Relaxed crystal structures

RaPtCu (P63/mmc), relaxed in r2SCAN+rVV10:
{"group": "P6_3/mmc", "cell": {"a": 4.367, "c": 9.205}, "sites": [["Ra", "2a", 0, 0, 0], ["Cu", "2c", "1/3", "2/3", 0.25], ["Pt", "2d", "1/3", "2/3", 0.75]]}

LaCuPb (P63/mmc), relaxed in r2SCAN+rVV10:
{"group": "P6_3/mmc", "cell": {"a": 4.625, "c": 8.238}, "sites": [["La", "2a", 0, 0, 0], ["Cu", "2c", "1/3", "2/3", 0.25], ["Pb", "2d", "1/3", "2/3", 0.75]]}

PdCuPb (P63/mmc), relaxed in r2SCAN+rVV10:
{"group": "P6_3/mmc", "cell": {"a": 4.542, "c": 5.69}, "sites": [["Pd", "2a", 0, 0, 0], ["Cu", "2c", "1/3", "2/3", 0.25], ["Pb", "2d", "1/3", "2/3", 0.75]]}

Cu2Sn (P63/mmc), relaxed in r2SCAN+rVV10:
{"group": "P6_3/mmc", "cell": {"a": 4.418, "c": 5.469}, "sites": [["Cu", "2a", 0, 0, 0], ["Cu", "2c", "1/3", "2/3", 0.25], ["Sn", "2d", "1/3", "2/3", 0.75]]}
